Relaxed crystal structures

PdIBr (I-4), relaxed in r2SCAN:
{"group": "I-4", "cell": {"a": 7.434, "c": 13.331}, "sites": [["Pd", "8g", 0.0059, 0.7427, 0.8727], ["I", "8g", 0.166, 0.7025, 0.0455], ["Br", "8g", 0.8557, 0.7909, 0.7078]]}

PdIBr (R-3), relaxed in r2SCAN:
{"group": "R-3", "cell": {"a": 11.49, "c": 16.584}, "sites": [["Pd", "18f", 0.1679, 0.3402, 0.0849], ["I", "18f", 0.9091, 0.2052, 0.0646], ["Br", "18f", 0.4153, 0.4665, 0.1054]]}

PdIBr (P42/n), relaxed in r2SCAN:
{"group": "P4_2/n", "origin": 1, "cell": {"a": 8.677, "c": 11.786}, "sites": [["Pd", "8g", 0.2121, 0.8624, 0.1226], ["I", "8g", 0.2159, 0.1561, 0.0856], ["Br", "8g", 0.2758, 0.9142, 0.3242]]}

PdIBr (P41212), relaxed in r2SCAN:
{"group": "P4_12_12", "cell": {"a": 8.323, "c": 10.741}, "sites": [["Pd", "8b", 0.4892, 0.2533, 0.11], ["Br", "8b", 0.291, 0.4788, 0.1194], ["I", "8b", 0.7083, 0.0287, 0.1001]]}

Pd2I3Br (C2221), relaxed in r2SCAN:
{"group": "C222_1", "cell": {"a": 12.129, "b": 11.823, "c": 10.968}, "sites": [["Pd", "8c", 0.3692, 0.8829, 0.1092], ["Pd", "8c", 0.3765, 0.3698, 0.1369], ["Br", "8c", 0.3829, 0.0939, 0.116], ["I", "8c", 0.3639, 0.6615, 0.1007], ["I", "8c", 0.5935, 0.3793, 0.1272], ["I", "8c", 0.1587, 0.3713, 0.1545]]}

PdIBr (P212121), relaxed in r2SCAN:
{"group": "P2_12_12_1", "cell": {"a": 8.38, "b": 8.37, "c": 10.801}, "sites": [["Pd", "4a", 0.2403, 0.2442, 0.2422], ["Pd", "4a", -0.0039, 0.49, 0.023], ["I", "4a", 0.0298, 0.4769, 0.2631], ["I", "4a", 0.4656, 0.0228, 0.2186], ["Br", "4a", 0.2217, 0.3001, 0.0173], ["Br", "4a", 0.7771, 0.6874, 0.0329]]}

Pd3PtI4Br4 (P21), relaxed in r2SCAN:
{"group": "P2_1", "cell": {"a": 8.454, "b": 8.481, "c": 10.772, "beta": 90.21}, "sites": [["Pt", "2a", 0.2406, 0.2442, 0.9924], ["Pd", "2a", 0.9965, 0.4886, 0.7765], ["Pd", "2a", 0.7379, 0.2616, 0.5089], ["Pd", "2a", 0.4955, 0.0168, 0.7256], ["I", "2a", 0.0323, 0.4712, 0.0169], ["I", "2a", 0.463, 0.0299, 0.9675], ["I", "2a", 0.5316, 0.0306, 0.4849], ["I", "2a", 0.9631, 0.4779, 0.5341], ["Br", "2a", 0.2251, 0.3062, 0.77], ["Br", "2a", 0.7775, 0.6821, 0.786], ["Br", "2a", 0.7204, 0.2025, 0.7335], ["Br", "2a", 0.279, 0.8214, 0.7156]]}

Pd2I3Br (P-4), relaxed in r2SCAN:
{"group": "P-4", "cell": {"a": 7.603, "c": 13.535}, "sites": [["Pd", "4h", 0.9938, 0.7595, 0.8803], ["Pd", "4h", 0.5007, 0.2477, 0.3719], ["Br", "4h", 0.1375, 0.7146, 0.0435], ["I", "4h", 0.8396, 0.8, 0.7099], ["I", "4h", 0.2889, 0.6566, 0.801], ["I", "4h", 0.658, 0.2037, 0.5445]]}

Pd2SeI2 (P41212), relaxed in r2SCAN:
{"group": "P4_12_12", "cell": {"a": 7.439, "c": 12.481}, "sites": [["Pd", "8b", 0.2494, 0.0087, 0.1243], ["Se", "4a", 0.2594, 0.2594, 0], ["I", "8b", 0.1589, 0.258, 0.2643]]}

Pd2I3Br (P-1), relaxed in r2SCAN:
{"group": "P-1", "cell": {"a": 6.8, "b": 8.621, "c": 6.937, "alpha": 90.07, "beta": 104.86, "gamma": 91.4}, "sites": [["Pd", "2i", 0.2235, 0.123, 0.0017], ["Pd", "2i", 0.2309, 0.3699, 0.5015], ["Br", "2i", 0.9921, 0.0774, 0.2225], ["I", "2i", 0.016, 0.5819, 0.2721], ["I", "2i", 0.4439, 0.1649, 0.7468], ["I", "2i", 0.4518, 0.3267, 0.2444]]}

Pd2I3Br (P21), relaxed in r2SCAN:
{"group": "P2_1", "cell": {"a": 6.868, "b": 8.013, "c": 7.584, "beta": 90.94}, "sites": [["Pd", "2a", 0.7469, 0.0005, 0.1266], ["Pd", "2a", 0.7474, 0, 0.6179], ["I", "2a", 0.9398, 0.1418, 0.8748], ["I", "2a", 0.5405, 0.8629, 0.8689], ["I", "2a", 0.961, 0.1405, 0.3757], ["Br", "2a", 0.5626, 0.8653, 0.3698]]}
